Relaxed structures: Fm-3m Pd(111) on R-3m AgInO2(01-12)

10 cells of Pd(111) on 3 of AgInO2(01-12), with [2-31] along [20-2-1]; the film is strained by +1.1% and −2.7% in the plane and +1.0% along its normal. The learned potential PET-MAD placed the film on the substrate, for up to three pairs of terminations. DFT then relaxed up to 6 Å on each side of the interface, with the rest of the substrate held and the rest of the film rigid, and the same atoms of each slab alone.

The interface (Ag27In27O54Pd60), relaxed in r2SCAN+rVV10:
168
Lattice="3.2755 6.5816 0 -6.5509 6.5816 0 0 0 50.4" pbc="T T F"
O -0.001 2.051 7.148
O -3.276 8.633 7.148
O -0.001 8.633 7.148
Ag 0.001 0.081 7.84
In -1.638 3.17 7.786
Ag -3.275 6.663 7.84
Ag 0.001 6.663 7.84
In -4.914 9.751 7.786
In -1.638 9.751 7.786
O -3.275 4.594 8.249
O 0 4.594 8.249
O -3.276 11.176 8.249
O -1.638 2.88 9.918
O -4.913 9.462 9.918
O -1.638 9.462 9.918
In -3.275 4.196 10.421
In 0 4.196 10.421
In -3.275 10.778 10.421
Ag -4.911 7.475 10.505
Ag -1.635 7.475 10.505
Ag 1.64 7.475 10.505
O -4.913 5.473 11.036
O -1.637 5.473 11.036
O 1.638 5.473 11.036
O -3.276 3.678 12.549
O 0 3.678 12.549
O -3.275 10.26 12.549
Ag 0 1.691 13.145
In -4.913 4.982 13.145
In -1.638 4.982 13.145
In 1.638 4.982 13.145
Ag -3.276 8.273 13.145
Ag 0 8.273 13.145
O -3.276 6.286 13.741
O 0 6.286 13.741
O -3.276 12.868 13.741
O -1.638 4.493 15.266
O 1.638 4.493 15.266
O -1.638 11.075 15.266
Ag -1.638 2.506 15.862
In -3.276 5.797 15.862
In 0 5.797 15.862
Ag -4.913 9.088 15.862
Ag -1.638 9.088 15.862
In -3.276 12.379 15.862
O -4.913 7.101 16.458
O -1.638 7.101 16.458
O 1.638 7.101 16.458
O -3.275 5.309 17.983
O 0 5.309 17.983
O -3.276 11.89 17.983
Ag -3.276 3.322 18.579
Ag 0 3.321 18.579
In -4.913 6.612 18.579
In -1.638 6.612 18.579
In 1.638 6.612 18.579
Ag -3.275 9.903 18.579
O 0 1.334 19.175
O -3.276 7.916 19.175
O 0 7.916 19.175
O -4.913 6.123 20.7
O -1.638 6.124 20.7
O 1.638 6.124 20.7
In 0 0.846 21.296
Ag -1.638 4.136 21.296
Ag 1.638 4.136 21.296
In -3.276 7.427 21.296
In 0 7.427 21.296
Ag -1.638 10.718 21.296
O -1.638 2.15 21.892
O -4.913 8.731 21.892
O -1.638 8.731 21.892
O 0 0.357 23.417
O -3.275 6.939 23.417
O 0 6.939 23.417
In -1.638 1.661 24.013
Ag -3.276 4.952 24.013
Ag 0 4.952 24.013
In -4.913 8.242 24.013
In -1.638 8.242 24.013
Ag -3.276 11.533 24.013
O 0 2.965 24.61
O -3.276 9.546 24.61
O 0 9.546 24.61
O -4.924 7.725 26.122
O -1.634 7.739 26.122
O 1.633 7.743 26.126
In -0.007 2.472 26.719
Ag 1.638 5.745 26.75
In -3.283 9.042 26.71
In 0 9.066 26.719
Ag -4.927 5.733 26.762
Ag -1.635 5.755 26.761
O 1.636 3.742 27.344
O -1.639 3.765 27.373
O -1.65 10.315 27.367
O -0.024 1.927 28.815
O -3.307 8.45 28.791
O 0.015 8.515 28.808
Ag 0.034 6.528 29.339
Ag -3.331 6.468 29.438
Ag -3.217 13.084 29.354
In -1.635 3.22 29.499
In -4.919 9.746 29.469
In -1.668 9.68 29.488
O 0.048 4.559 29.924
O -3.272 11.075 29.869
O -3.33 4.464 29.999
Pd 0.544 5.025 31.936
Pd -0.081 7.706 31.927
Pd -2.7 8.382 31.866
Pd -3.353 11.03 31.945
Pd -2.028 5.782 31.986
Pd -4.683 6.449 31.962
Pd 2.52 7.065 31.966
Pd -5.335 9.007 32.029
Pd -0.698 10.388 31.988
Pd -1.416 3.062 32.14
Pd 2.031 5.542 34.184
Pd -0.57 6.233 34.229
Pd -3.186 6.924 34.238
Pd -1.198 8.898 34.165
Pd -3.809 9.523 34.219
Pd -1.878 11.521 34.235
Pd 0.099 3.586 34.31
Pd -2.524 4.296 34.304
Pd -5.821 7.538 34.275
Pd 1.385 8.17 34.292
Pd -0.363 2.122 36.526
Pd 1.623 4.101 36.491
Pd -1.011 4.774 36.521
Pd -3.642 5.435 36.511
Pd 0.954 6.716 36.494
Pd -1.659 7.409 36.471
Pd -4.29 8.06 36.496
Pd 0.296 9.366 36.499
Pd -2.31 10.024 36.469
Pd -2.988 12.648 36.497
Pd 1.161 2.626 38.746
Pd -1.46 3.284 38.746
Pd 0.506 5.258 38.746
Pd -2.115 5.917 38.746
Pd -4.735 6.575 38.746
Pd 2.471 7.233 38.746
Pd -0.149 7.891 38.746
Pd -2.77 8.549 38.746
Pd -0.805 10.524 38.746
Pd -3.425 11.182 38.746
Pd 0.029 3.768 40.984
Pd -2.591 4.426 40.984
Pd 1.994 5.743 40.984
Pd -0.626 6.401 40.984
Pd -3.247 7.059 40.984
Pd -5.867 7.717 40.984
Pd 1.339 8.375 40.984
Pd -1.281 9.033 40.984
Pd -3.902 9.691 40.984
Pd -1.936 11.666 40.984
Pd -0.45 2.278 43.258
Pd 1.515 4.253 43.258
Pd -1.105 4.911 43.258
Pd -3.725 5.569 43.258
Pd 0.86 6.885 43.258
Pd -1.76 7.544 43.258
Pd -4.381 8.202 43.258
Pd 0.205 9.518 43.258
Pd -2.415 10.176 43.258
Pd -3.07 12.809 43.258

The strained slab of Fm-3m Pd(111) alone (Pd60), relaxed in r2SCAN+rVV10:
60
Lattice="3.2755 6.5816 0 -6.5509 6.5816 0 0 0 25.6" pbc="T T F"
Pd -1.386 3.082 7.165
Pd 0.579 5.056 7.165
Pd -2.041 5.715 7.165
Pd -4.662 6.373 7.165
Pd 2.544 7.031 7.165
Pd -0.076 7.689 7.165
Pd -2.696 8.347 7.165
Pd -5.317 9.005 7.165
Pd -0.731 10.322 7.165
Pd -3.352 10.98 7.165
Pd 0.095 3.571 9.438
Pd -2.526 4.229 9.438
Pd 2.06 5.546 9.438
Pd -0.56 6.204 9.438
Pd -3.181 6.862 9.438
Pd -5.801 7.52 9.438
Pd 1.405 8.178 9.438
Pd -1.215 8.836 9.438
Pd -3.836 9.495 9.438
Pd -1.87 11.469 9.438
Pd -0.389 2.09 11.68
Pd 1.577 4.064 11.68
Pd -1.044 4.722 11.68
Pd -3.664 5.38 11.68
Pd 0.921 6.697 11.68
Pd -1.699 7.355 11.68
Pd -4.319 8.013 11.68
Pd 0.266 9.329 11.68
Pd -2.354 9.987 11.68
Pd -3.009 12.62 11.68
Pd 1.096 2.581 13.923
Pd -1.525 3.24 13.923
Pd 0.441 5.214 13.923
Pd -2.18 5.872 13.923
Pd -4.8 6.53 13.923
Pd 2.406 7.189 13.923
Pd -0.214 7.847 13.923
Pd -2.835 8.505 13.923
Pd -0.87 10.479 13.923
Pd -3.49 11.137 13.923
Pd -0.036 3.724 16.162
Pd -2.656 4.382 16.162
Pd 1.929 5.698 16.162
Pd -0.691 6.356 16.162
Pd -3.312 7.014 16.162
Pd -5.932 7.672 16.162
Pd 1.274 8.331 16.162
Pd -1.346 8.989 16.162
Pd -3.967 9.647 16.162
Pd -2.001 11.621 16.162
Pd -0.515 2.234 18.435
Pd 1.45 4.208 18.435
Pd -1.17 4.866 18.435
Pd -3.791 5.525 18.435
Pd 0.795 6.841 18.435
Pd -1.825 7.499 18.435
Pd -4.446 8.157 18.435
Pd 0.14 9.474 18.435
Pd -2.48 10.132 18.435
Pd -3.135 12.764 18.435
